Relaxed structures from a DFT study of interstitial H near the interface of Al2O3 on Al0.25Ga0.75N(0001)

They can include metastable forms and reference structures, such as a clean host or a free molecule. Learned potentials proposed many of the starting structures, and made any amorphous part.

A periodic cell (Al71Ga56H5N75O79, charge -1), relaxed in r2SCAN:
286
Lattice="11.4785 0 0 -0.4415 11.47 0 -0.3357 -0.4538 23.5157" pbc="T T T"
N 3.517 0.892 0.015
N 5.601 3.175 0.044
N 8.747 2.393 0.147
N 2.556 3.998 0.099
N 10.98 4.779 0.053
N 7.872 5.489 0.068
N 0.818 10.09 0.067
N 0.379 1.675 0.187
N 4.741 6.289 0.218
N 6.952 8.586 0.185
N 6.557 0.161 0.312
N 1.762 7.079 0.27
N 10.072 7.832 0.315
N 3.975 9.328 0.252
N 9.13 10.915 0.327
Al 5.197 1.456 0.721
Ga 2.202 2.182 0.704
Ga 10.503 3.008 0.72
Ga 7.375 3.715 0.677
Ga 2.587 10.624 0.744
Ga 4.341 4.461 0.757
Ga 1.236 5.247 0.767
Ga 9.613 5.981 0.775
Ga 6.572 6.758 0.778
Al 3.511 7.573 0.838
Ga 0.381 8.349 0.839
Al 5.692 9.831 0.849
Ga 10.974 11.337 0.794
Al 8.305 0.716 0.872
Ga 8.698 9.08 0.888
N 5.189 1.39 2.669
N 2.17 2.168 2.688
N 10.534 2.968 2.686
N 7.416 3.722 2.682
N 4.332 4.486 2.721
N 1.256 5.301 2.735
N 9.635 6.006 2.743
N 6.544 6.795 2.735
N 3.416 7.558 2.728
N 5.681 9.89 2.74
N 2.57 10.668 2.713
N 10.965 11.37 2.742
N 8.257 0.68 2.754
N 0.413 8.303 2.785
N 8.746 9.085 2.808
Al 6.519 0.181 3.331
Al 3.459 0.931 3.323
Ga 0.382 1.698 3.337
Ga 8.755 2.474 3.338
Ga 5.656 3.191 3.309
Ga 2.562 3.975 3.326
Ga 7.856 5.498 3.342
Ga 4.771 6.28 3.34
Ga 3.887 9.363 3.335
Ga 10.971 4.742 3.361
Al 1.7 7.039 3.358
Ga 10.089 7.798 3.365
Ga 6.971 8.576 3.394
Ga 0.825 10.113 3.381
Ga 9.181 10.888 3.379
N 6.536 0.177 5.234
N 3.42 0.895 5.243
N 0.327 1.721 5.3
N 8.8 2.474 5.302
N 5.66 3.212 5.271
N 2.558 3.975 5.283
N 10.944 4.702 5.326
N 7.829 5.542 5.301
N 4.812 6.312 5.301
N 1.681 7.031 5.26
N 10.05 7.833 5.32
N 7.004 8.56 5.348
N 3.855 9.386 5.289
N 0.841 10.124 5.331
N 9.187 10.836 5.335
Ga -0.074 -0.084 5.947
Ga 8.3 0.679 5.914
Ga 5.19 1.428 5.893
Ga 2.113 2.191 5.932
Al 10.52 2.957 5.936
Ga 7.431 3.731 5.906
Ga 4.334 4.505 5.878
Ga 1.237 5.251 5.937
Ga 9.624 6.021 5.908
Al 6.547 6.803 5.897
Ga 3.445 7.579 5.903
Ga 0.363 8.323 5.921
Al 8.75 9.082 5.916
Ga 5.648 9.866 5.905
Al 2.567 10.631 5.912
N 5.173 1.446 7.845
N 10.511 2.905 7.848
N 4.282 4.495 7.821
N 6.549 6.805 7.786
N 8.767 9.095 7.811
N 2.583 10.607 7.812
N -0.045 -0.051 7.906
N 8.298 0.707 7.874
N 2.071 2.228 7.911
N 7.452 3.699 7.861
N 1.265 5.223 7.913
N 9.634 6.008 7.851
N 3.448 7.623 7.856
N 0.362 8.312 7.87
N 5.599 9.876 7.855
Ga 5.64 3.237 8.433
Ga 4.773 6.298 8.405
Ga 6.978 8.616 8.431
Ga 6.515 0.194 8.496
Ga 3.407 0.922 8.503
Al 0.342 1.69 8.531
Al 8.763 2.449 8.456
Al 2.585 3.97 8.471
Ga 10.923 4.719 8.502
Ga 7.857 5.522 8.461
Ga 1.694 7.049 8.495
Ga 10.07 7.79 8.493
Al 3.869 9.378 8.463
Ga 0.822 10.093 8.522
Ga 9.206 10.881 8.487
N 8.788 2.469 10.34
N 4.781 6.28 10.324
N 5.611 3.276 10.369
N 2.663 3.983 10.38
N 7.828 5.535 10.409
N 10.068 7.757 10.434
N 6.95 8.697 10.364
N 3.865 9.416 10.36
N 9.218 10.881 10.429
N 6.469 0.209 10.461
N 3.374 0.892 10.472
N 0.31 1.686 10.475
N 10.892 4.698 10.476
N 1.708 7.026 10.464
N 0.862 10.044 10.481
Ga 7.414 3.716 10.914
Ga 1.249 5.202 10.9
Ga 5.127 1.521 11.029
Al 10.469 2.932 11.047
Al 4.389 4.567 10.986
Ga 6.518 6.863 10.952
Ga 3.505 7.597 10.968
Ga 8.76 9.104 10.999
Al 5.608 9.905 10.98
Ga 8.293 0.685 11.056
Ga 2.088 2.233 11.06
Ga 0.348 8.254 11.125
Al 2.558 10.601 11.109
Ga -0.055 -0.181 11.164
Ga 9.555 6.011 11.178
H 8.34 0.698 12.59
O 7.33 3.363 12.744
O 4.729 4.776 12.748
O 1.195 4.992 12.731
O 6.624 7.331 12.716
O 5.36 9.889 12.719
O 4.718 2.05 12.837
O 3.881 7.471 12.77
O 9.082 8.945 12.815
O 10.405 2.98 12.868
O -0.257 10.738 12.943
O 2.603 10.792 12.903
O 1.863 2.438 12.967
O 9.023 6.089 13.009
O 0.218 7.835 12.99
Al 5.678 3.401 13.624
Al 8.183 7.631 13.56
Al 8.753 2.838 13.742
Al 0.515 3.564 13.692
Al 5.344 8.267 13.69
Al 3.963 6.036 13.82
Al 0.832 6.378 13.784
Al 4.177 10.703 13.812
Al 3.298 2.184 13.98
Al 10.603 9.178 13.952
Al 1.092 11.161 14.186
O 8.655 1.275 14.633
O -0.344 5.312 14.596
O 2.385 6.23 14.683
O 6.982 8.543 14.749
O 5.492 0.408 14.798
O 4.121 3.559 14.842
Al 9.348 5.687 14.817
O 4.261 9.283 14.849
O 5.116 6.764 14.902
O 3.039 0.737 15.002
O 0.37 0.861 14.975
O 9.019 3.935 15.046
O 9.642 7.584 14.978
O 0.68 9.584 14.993
O 6.665 2.907 15.073
O 9.452 10.189 15.104
Al 10.136 0.44 15.254
Al 6.997 1.079 15.431
O 0.907 3.338 15.424
O 7.523 5.838 15.506
Al 7.998 9.539 15.853
Al 6.524 7.225 16.005
Al 7.481 4.13 16.166
Al -0.097 4.717 16.339
Al 4.44 0.771 16.351
O 7.203 10.991 16.395
Al 2.294 6.467 16.459
Al 4.013 9.027 16.538
Al 0.539 1.888 16.57
Al 4.287 3.904 16.589
O 2.441 8.227 16.742
O 10.307 1.216 16.811
O 9.745 5.678 16.791
Al 0.989 9.494 16.794
O 0.713 6.113 16.94
Al 9.726 7.483 16.91
H 1.002 11.13 16.862
O 6.087 1.339 17.024
O 8.027 8.152 16.969
O 3.739 2.298 17.158
O 5.905 4.417 17.206
O 5.312 7.946 17.204
O 3.271 5.22 17.276
O 10.859 8.827 17.328
O 3.923 10.657 17.27
O -0.27 3.381 17.518
O 8.457 3.688 17.65
Al 7.077 0.266 17.921
Al 9.56 2.357 17.943
O 1.352 1.58 18.311
Al 9.119 5.22 18.544
O 8.426 1.06 18.623
O 1.713 9.826 18.634
O 9.762 7.075 18.837
Al 3.323 2.291 18.894
Al 5.113 7.562 18.931
Al 5.929 4.532 19.024
Al 10.3 9.213 18.993
Al 1.514 -0.046 19.132
O 5.837 10.664 19.073
O 2.188 3.68 19.24
Al 2.953 5.284 19.241
O 8.678 10.001 19.221
Al 3.967 10.513 19.178
O -0.634 10.926 19.222
Al 0.374 3.16 19.252
O 4.698 5.899 19.308
O 3.785 8.651 19.316
O 1.704 6.571 19.375
Al 9.807 0.371 19.546
O 3.403 0.562 19.455
O 10.44 2.069 19.491
O 4.871 3.17 19.54
O 10.682 4.78 19.511
O 7.555 5.112 19.566
Al 1.961 8.344 19.588
Al -0.154 6.538 19.668
Al 7.084 9.612 19.718
O 6.536 7.992 19.799
O 0.11 8.403 19.987
O 1.569 -0.303 21.075
O 6.725 1.953 21.242
O 0.578 3.405 21.182
O 3.062 5.073 21.2
O 3.949 10.52 21.176
O 9.281 0.503 21.287
O 3.437 2.214 21.408
Al 5.261 2.846 21.421
O 5.821 4.668 21.448
O 10.843 6.256 21.439
O 2.047 8.566 21.399
Al 3.187 0.383 21.545
O 8.933 3.746 21.462
Al 7.614 5.037 21.503
O 7.217 9.677 21.495
Al 10.624 4.412 21.582
O 8.046 6.831 21.603
O 4.856 7.549 21.617
O 10.02 9.188 21.635
Al 0.48 9.528 21.625
Al 2.259 3.563 21.716
Al 6.65 7.979 21.745
Al 8.351 2.021 21.759
Al 4.5 5.807 21.866
Al 3.687 8.91 21.892
Al 9.667 7.436 21.997
Al 8.742 10.377 22.02
H 0.051 1.197 22.68
H 6.251 -0.305 22.801
H 1.396 6.66 22.765

A periodic cell (Al71Ga56H5N75O79, charge -1), relaxed in r2SCAN:
286
Lattice="11.4785 0 0 -0.4415 11.47 0 -0.3357 -0.4538 23.5157" pbc="T T T"
N 3.481 0.877 0.008
N 5.569 3.17 0.038
N 8.716 2.391 0.146
N 2.524 3.989 0.118
N 10.943 4.792 0.093
N 7.837 5.488 0.066
N 0.795 10.088 0.051
N 0.348 1.678 0.189
N 4.706 6.285 0.186
N 6.915 8.588 0.179
N 3.941 9.325 0.239
N 6.528 0.16 0.308
N 1.73 7.077 0.264
N 10.036 7.837 0.311
N 9.104 10.914 0.325
Al 5.163 1.452 0.717
Ga 2.175 2.171 0.714
Ga 10.468 3.007 0.733
Ga 7.341 3.713 0.677
Ga 2.558 10.617 0.746
Ga 4.315 4.462 0.754
Ga 1.212 5.249 0.785
Ga 9.568 5.995 0.794
Ga 6.53 6.758 0.768
Al 3.483 7.569 0.826
Ga 0.348 8.35 0.835
Al 5.657 9.832 0.846
Ga 10.949 11.334 0.793
Al 8.276 0.714 0.871
Ga 8.662 9.082 0.888
N 5.161 1.394 2.666
N 2.144 2.17 2.693
N 10.507 2.973 2.693
N 7.389 3.727 2.682
N 4.307 4.493 2.718
N 1.231 5.307 2.744
N 6.514 6.8 2.728
N 3.391 7.561 2.719
N 5.652 9.895 2.736
N 2.544 10.671 2.713
N 10.94 11.375 2.74
N 8.23 0.685 2.752
N 9.604 6.015 2.753
N 0.386 8.309 2.781
N 8.717 9.091 2.807
Al 6.493 0.187 3.332
Al 3.434 0.935 3.329
Ga 0.357 1.703 3.344
Ga 8.727 2.478 3.344
Ga 5.629 3.197 3.312
Ga 2.54 3.98 3.331
Ga 7.824 5.505 3.347
Ga 4.744 6.286 3.343
Ga 3.861 9.366 3.336
Ga 10.943 4.75 3.368
Al 1.675 7.048 3.361
Ga 10.062 7.808 3.37
Ga 6.943 8.582 3.394
Ga 0.8 10.119 3.385
Ga 9.155 10.894 3.381
N 6.514 0.188 5.234
N 3.398 0.908 5.248
N 0.307 1.734 5.305
N 8.779 2.486 5.305
N 5.638 3.224 5.274
N 2.538 3.988 5.286
N 10.923 4.715 5.329
N 7.806 5.553 5.303
N 4.789 6.324 5.303
N 1.661 7.046 5.261
N 10.029 7.847 5.323
N 6.982 8.571 5.347
N 3.833 9.397 5.29
N 0.821 10.138 5.334
N 9.166 10.849 5.336
Ga 8.278 0.692 5.92
Ga 5.169 1.44 5.899
Ga 2.093 2.207 5.941
Al 10.499 2.971 5.942
Ga 7.41 3.743 5.911
Ga 4.312 4.517 5.889
Ga 1.218 5.266 5.943
Ga 9.602 6.034 5.913
Al 6.525 6.815 5.903
Ga 3.424 7.592 5.909
Ga 0.342 8.337 5.927
Al 8.729 9.095 5.92
Ga 5.626 9.878 5.91
Al 2.547 10.644 5.919
Ga 11.384 -0.069 5.952
N 5.156 1.463 7.85
N 4.264 4.514 7.832
N 6.533 6.822 7.79
N 8.75 9.114 7.813
N 2.568 10.629 7.819
N -0.06 -0.028 7.91
N 8.28 0.725 7.879
N 2.056 2.256 7.921
N 10.496 2.926 7.851
N 7.436 3.714 7.865
N 1.25 5.248 7.913
N 9.618 6.025 7.854
N 3.432 7.642 7.86
N 0.345 8.334 7.873
N 5.582 9.892 7.859
Ga 5.625 3.254 8.44
Ga 4.757 6.32 8.416
Ga 6.962 8.633 8.436
Ga 6.496 0.21 8.504
Ga 3.389 0.947 8.513
Al 0.329 1.715 8.538
Al 8.749 2.468 8.463
Al 2.564 4.001 8.493
Ga 10.914 4.741 8.512
Ga 7.842 5.538 8.466
Ga 1.678 7.072 8.505
Ga 10.055 7.808 8.499
Al 3.852 9.395 8.473
Ga 0.806 10.114 8.526
Ga 9.191 10.9 8.489
N 8.782 2.49 10.348
N 4.771 6.306 10.334
N 5.603 3.294 10.374
N 2.642 4.032 10.406
N 7.818 5.552 10.412
N 10.057 7.776 10.438
N 6.941 8.717 10.367
N 3.851 9.437 10.371
N 9.211 10.904 10.431
N 6.453 0.226 10.469
N 3.357 0.929 10.482
N 0.303 1.721 10.483
N 10.889 4.723 10.478
N 1.695 7.069 10.464
N 0.849 10.079 10.483
Ga 7.406 3.735 10.923
Ga 5.115 1.542 11.042
Al 4.385 4.591 10.993
Ga 1.232 5.264 10.961
Ga 6.513 6.881 10.96
Ga 3.49 7.616 10.994
Ga 8.752 9.125 10.999
Al 5.596 9.919 10.988
Ga 8.281 0.705 11.057
Ga 2.075 2.282 11.082
Al 10.464 2.966 11.058
Ga 0.336 8.286 11.134
Al 2.548 10.633 11.11
Ga -0.059 -0.138 11.15
Ga 9.551 6.024 11.181
H 8.321 0.701 12.59
O 4.758 4.778 12.744
O 6.633 7.347 12.722
O 5.347 9.88 12.727
O 7.341 3.374 12.755
O 1.111 5.18 12.781
O 3.862 7.456 12.796
O 9.088 8.984 12.817
O 4.724 2.063 12.855
O 10.407 3.039 12.876
O 2.609 10.834 12.902
O 1.864 2.551 12.988
O 9.022 6.092 13.004
O 0.22 7.982 13.008
O -0.236 10.834 12.95
Al 5.699 3.41 13.633
Al 8.198 7.653 13.567
Al 8.772 2.854 13.742
Al 0.49 3.731 13.722
Al 5.334 8.258 13.703
Al 3.976 6.002 13.839
Al 4.177 10.699 13.816
Al 10.643 9.306 13.884
Al 3.302 2.253 13.991
Al 0.807 6.567 14.003
Al 1.588 -0.185 14.18
O 8.675 1.277 14.607
O -0.367 5.317 14.657
O 2.443 6.054 14.731
O 5.52 0.384 14.803
Al 9.317 5.677 14.817
O 6.959 8.559 14.755
O 4.162 3.596 14.85
O 5.13 6.765 14.901
O 4.224 9.281 14.862
O 3.055 0.789 14.999
O 0.384 0.885 15.009
O 9.482 7.545 15
O 6.669 2.897 15.093
O 9.01 3.926 15.072
O 0.758 9.816 15.089
O 9.488 10.188 15.088
Al 10.147 0.447 15.252
Al 7.029 1.072 15.42
O 0.881 3.366 15.438
H 0.598 7.513 15.409
O 7.503 5.812 15.574
Al 8.02 9.525 15.828
Al 6.509 7.225 16.015
Al 7.489 4.106 16.209
Al 4.491 0.75 16.341
Al -0.128 4.691 16.387
O 7.281 11.001 16.386
Al 0.535 1.916 16.541
Al 2.303 6.278 16.481
Al 4.365 3.867 16.602
Al 0.941 8.925 16.589
Al 4.008 8.999 16.557
O 10.293 1.215 16.804
O 9.752 5.664 16.831
O 2.541 8.022 16.777
Al 9.594 7.441 16.908
O 6.144 1.312 17.026
O 7.955 8.177 17.003
O 3.827 2.268 17.128
O 0.805 5.879 17.193
O 5.303 7.928 17.225
O 5.941 4.39 17.262
O 3.323 5.106 17.344
O 10.764 8.738 17.261
O 3.948 10.647 17.28
O -0.263 3.336 17.565
O 8.484 3.671 17.687
Al 7.162 0.263 17.914
O 1.517 1.309 17.966
Al 9.601 2.344 17.963
O 1.53 9.745 18.282
Al 9.078 5.221 18.572
O 8.469 1.076 18.668
Al 3.248 2.214 18.794
O 9.711 7.065 18.866
Al 5.055 7.566 18.942
Al 10.299 9.207 18.928
Al 1.527 -0.138 19.023
Al 5.882 4.529 19.074
O 5.907 10.676 19.07
O 2.091 3.564 19.216
Al 2.913 5.204 19.242
O 8.693 9.992 19.211
Al 4.092 10.559 19.195
O -0.633 10.913 19.154
Al 0.268 3.32 19.337
O 3.745 8.733 19.271
O 3.394 0.501 19.445
O 4.651 5.908 19.358
O 1.721 6.567 19.442
O 10.54 2.027 19.507
O 4.779 3.167 19.539
O 10.634 4.795 19.531
Al 1.933 8.372 19.483
Al 9.841 0.359 19.565
O 7.524 5.103 19.587
Al -0.161 6.543 19.653
Al 7.114 9.571 19.702
O 6.49 7.984 19.803
O 0.101 8.412 19.93
O 1.573 -0.362 20.988
O 6.697 1.961 21.227
O 0.536 3.482 21.228
O 3.039 4.998 21.181
O 3.989 10.531 21.188
O 9.282 0.503 21.294
O 2.036 8.598 21.327
O 3.393 2.174 21.427
Al 5.21 2.828 21.406
O 5.79 4.651 21.425
O 10.824 6.277 21.443
Al 3.165 0.355 21.526
O 8.917 3.745 21.474
Al 7.583 5.031 21.51
O 7.226 9.657 21.481
O 8.013 6.828 21.606
O 4.814 7.551 21.599
O 10.018 9.186 21.626
Al 0.463 9.508 21.602
Al 2.228 3.525 21.747
Al 10.584 4.452 21.67
Al 6.616 7.977 21.744
Al 8.322 2.016 21.759
Al 4.461 5.798 21.82
Al 3.659 8.917 21.88
Al 9.632 7.443 21.991
Al 8.736 10.372 22.02
H 0.009 1.205 22.682
H 6.217 -0.307 22.797
H 1.356 6.645 22.758

A periodic cell (Al71Ga56H5N75O79, charge -1), relaxed in r2SCAN:
286
Lattice="11.4785 0 0 -0.4415 11.47 0 -0.3357 -0.4538 23.5157" pbc="T T T"
N 3.503 0.883 0.013
N 5.592 3.18 0.054
N 2.542 4.003 0.12
N 10.961 4.802 0.118
N 7.857 5.497 0.079
N 0.822 10.094 0.059
N 0.364 1.687 0.193
N 8.734 2.406 0.169
N 4.724 6.295 0.194
N 6.93 8.593 0.184
N 6.543 0.165 0.312
N 1.747 7.085 0.278
N 10.051 7.841 0.339
N 3.963 9.334 0.253
N 9.112 10.919 0.288
Al 5.181 1.459 0.723
Ga 2.192 2.18 0.709
Ga 10.487 3.014 0.748
Ga 7.359 3.723 0.693
Ga 4.33 4.471 0.759
Ga 1.231 5.256 0.799
Ga 9.582 6.002 0.814
Ga 6.548 6.767 0.775
Al 3.498 7.576 0.835
Ga 0.364 8.358 0.845
Ga 2.576 10.626 0.754
Ga 10.952 11.336 0.776
Al 8.295 0.716 0.864
Ga 8.675 9.099 0.883
Al 5.678 9.837 0.855
N 5.169 1.395 2.671
N 2.15 2.171 2.693
N 10.514 2.975 2.706
N 7.395 3.731 2.694
N 4.312 4.495 2.725
N 6.52 6.8 2.736
N 3.396 7.561 2.727
N 5.66 9.894 2.745
N 2.55 10.67 2.72
N 10.942 11.373 2.732
N 8.239 0.683 2.75
N 1.236 5.307 2.757
N 9.609 6.015 2.771
N 0.392 8.309 2.791
N 8.722 9.094 2.808
Al 6.501 0.186 3.332
Al 3.438 0.934 3.327
Ga 0.36 1.698 3.341
Ga 8.732 2.477 3.345
Ga 5.634 3.198 3.313
Ga 2.543 3.978 3.334
Ga 4.749 6.286 3.348
Ga 3.866 9.365 3.339
Ga 10.947 4.75 3.38
Ga 7.828 5.506 3.359
Al 1.68 7.048 3.369
Ga 10.065 7.811 3.376
Ga 6.951 8.58 3.399
Ga 0.802 10.119 3.384
Ga 9.16 10.892 3.382
N 6.511 0.18 5.234
N 3.391 0.899 5.245
N 0.297 1.724 5.305
N 8.772 2.481 5.308
N 5.634 3.22 5.274
N 2.53 3.98 5.291
N 10.914 4.71 5.343
N 7.799 5.549 5.316
N 4.785 6.318 5.309
N 1.653 7.038 5.27
N 10.021 7.841 5.333
N 3.829 9.386 5.293
N 0.811 10.128 5.334
N 9.16 10.838 5.338
N 6.979 8.561 5.354
Ga 8.277 0.685 5.915
Ga 5.163 1.435 5.886
Ga 2.082 2.195 5.933
Al 10.49 2.962 5.945
Ga 7.404 3.738 5.917
Ga 4.306 4.511 5.886
Ga 1.209 5.258 5.949
Ga 9.591 6.03 5.926
Al 6.517 6.808 5.914
Ga 3.417 7.581 5.913
Ga 0.333 8.327 5.932
Al 8.72 9.087 5.931
Ga 5.622 9.867 5.906
Al 2.538 10.631 5.911
Ga 11.375 -0.08 5.952
N 5.141 1.453 7.832
N 4.247 4.501 7.827
N 6.513 6.81 7.805
N 8.729 9.099 7.83
N 2.547 10.603 7.809
N -0.081 -0.048 7.91
N 8.273 0.713 7.872
N 2.032 2.233 7.91
N 10.475 2.912 7.858
N 7.421 3.708 7.873
N 1.228 5.231 7.926
N 9.593 6.017 7.872
N 3.413 7.621 7.867
N 0.325 8.313 7.883
N 5.567 9.874 7.854
Ga 5.607 3.243 8.433
Ga 4.738 6.3 8.426
Ga 6.487 0.199 8.47
Ga 3.373 0.923 8.48
Al 0.303 1.692 8.534
Al 8.726 2.454 8.468
Al 2.549 3.974 8.475
Ga 10.884 4.727 8.516
Ga 7.817 5.529 8.491
Ga 1.658 7.055 8.513
Ga 10.034 7.797 8.519
Ga 6.939 8.619 8.455
Al 3.836 9.376 8.461
Ga 0.783 10.096 8.523
Ga 9.172 10.886 8.501
N 4.74 6.277 10.346
N 6.442 0.217 10.413
N 3.337 0.887 10.436
N 8.743 2.471 10.354
N 5.572 3.278 10.363
N 2.62 3.982 10.383
N 7.778 5.547 10.447
N 6.898 8.703 10.397
N 3.829 9.411 10.356
N 9.181 10.882 10.445
N 0.263 1.685 10.481
N 10.843 4.708 10.489
N 1.666 7.033 10.489
N 10.027 7.767 10.466
N 0.815 10.046 10.481
Ga 7.365 3.716 10.94
Ga 1.207 5.202 10.906
Ga 5.1 1.507 10.983
Ga 2.053 2.22 11.03
Al 4.349 4.557 11.001
Ga 6.464 6.874 11.002
Ga 3.469 7.596 10.993
Ga 8.711 9.111 11.026
Al 5.557 9.947 10.966
Ga 8.245 0.685 11.068
Al 10.422 2.938 11.053
Al 2.52 10.601 11.075
Ga -0.093 -0.186 11.178
Ga 9.504 6.025 11.215
Ga 0.309 8.264 11.154
H 8.232 0.639 12.599
O 1.141 4.991 12.737
O 5.283 10.059 12.707
O 4.723 1.924 12.787
O 7.288 3.366 12.765
O 4.686 4.735 12.755
O 6.528 7.383 12.782
O 3.887 7.491 12.791
O 9.002 8.956 12.846
O 2.526 10.79 12.848
O 1.827 2.384 12.946
O 10.372 3.007 12.873
O 8.953 6.135 13.047
O 0.194 7.874 13.041
O -0.294 10.705 12.974
Al 0.504 3.542 13.645
Al 8.099 7.664 13.639
Al 5.284 8.505 13.629
Al 5.618 3.345 13.675
Al 8.718 2.913 13.789
Al 0.843 6.394 13.796
Al 3.28 2.046 13.904
Al 4.045 6.035 13.879
Al 4.074 10.912 13.867
Al 10.52 9.184 13.97
Al 1.11 11.106 14.15
O 8.712 1.319 14.603
O -0.374 5.433 14.631
O 2.413 6.235 14.656
H 4.898 7.395 14.723
O 5.578 0.491 14.843
O 4.117 3.252 14.804
Al 9.333 5.759 14.845
O 4.202 9.445 14.847
O 3.14 0.558 14.914
O 6.93 8.496 14.868
O 0.465 0.8 15.033
O 9.554 7.652 15.031
O 6.731 2.952 15.103
O 9.044 4.004 15.091
O 0.734 9.623 15.102
O 9.454 10.218 15.108
Al 10.177 0.463 15.239
O 0.822 3.371 15.373
O 4.925 5.492 15.358
Al 7.09 1.126 15.46
O 7.52 5.903 15.551
Al 6.072 6.88 15.756
Al 7.992 9.54 15.902
Al 7.519 4.159 16.244
Al -0.114 4.766 16.338
Al 4.586 0.864 16.382
Al 4.441 4.048 16.432
Al 2.377 6.346 16.443
O 7.284 11.062 16.389
Al 0.58 1.947 16.532
Al 4.053 9.095 16.536
O 10.337 1.325 16.748
O 2.561 8.115 16.706
Al 1.05 9.12 16.755
O 9.74 5.75 16.851
O 0.765 6.137 16.908
Al 9.653 7.541 16.964
O 6.221 1.397 17.084
O 3.892 2.376 17.114
O 5.266 7.837 17.102
O 6.02 4.378 17.337
O 8.234 8.528 17.277
O -0.551 8.733 17.328
O 4.02 10.718 17.298
O 3.248 5.117 17.366
O -0.156 3.432 17.566
O 8.561 3.718 17.701
Al 7.214 0.307 17.94
O 1.58 1.33 17.92
Al 9.664 2.388 17.967
O 1.645 9.827 18.343
Al 9.113 5.271 18.596
O 8.559 1.088 18.664
Al 3.342 2.277 18.774
O 9.767 7.12 18.932
Al 5.098 7.545 18.869
Al 10.316 9.234 18.947
Al 1.579 -0.059 19.05
Al 5.925 4.521 19.106
O 5.972 10.67 19.061
O -0.577 10.958 19.085
Al 2.941 5.225 19.236
O 3.803 8.732 19.217
Al 4.141 10.585 19.203
O 2.14 3.572 19.267
O 4.676 5.909 19.341
Al 0.317 3.379 19.35
O 1.715 6.586 19.378
O 3.442 0.556 19.459
O 10.62 2.064 19.49
O 10.681 4.849 19.539
Al 1.991 8.391 19.512
O 8.793 10.064 19.46
Al 9.914 0.4 19.603
O 4.825 3.17 19.588
O 7.569 5.115 19.621
Al 7.18 9.531 19.649
Al -0.139 6.599 19.717
O 6.519 7.96 19.756
O 0.159 8.476 19.961
O 1.602 -0.336 20.994
O 0.562 3.519 21.244
O 3.049 5.049 21.185
O 4.012 10.54 21.175
O 9.35 0.56 21.33
O 6.737 1.98 21.25
O 2.092 8.604 21.336
Al 5.243 2.838 21.433
O 5.815 4.673 21.44
Al 3.198 0.383 21.527
O 3.428 2.198 21.471
O 8.956 3.764 21.494
Al 7.612 5.046 21.526
O 10.863 6.303 21.486
O 7.214 9.654 21.46
O 8.038 6.845 21.619
O 4.845 7.567 21.6
Al 0.498 9.518 21.611
Al 2.26 3.552 21.74
Al 10.614 4.474 21.703
Al 6.634 7.986 21.738
O 10.062 9.185 21.672
Al 8.359 2.04 21.788
Al 4.485 5.818 21.829
Al 3.705 8.934 21.901
Al 9.652 7.461 22.023
Al 8.745 10.376 21.956
H 0.013 1.221 22.687
H 6.236 -0.309 22.802
H 1.371 6.647 22.772
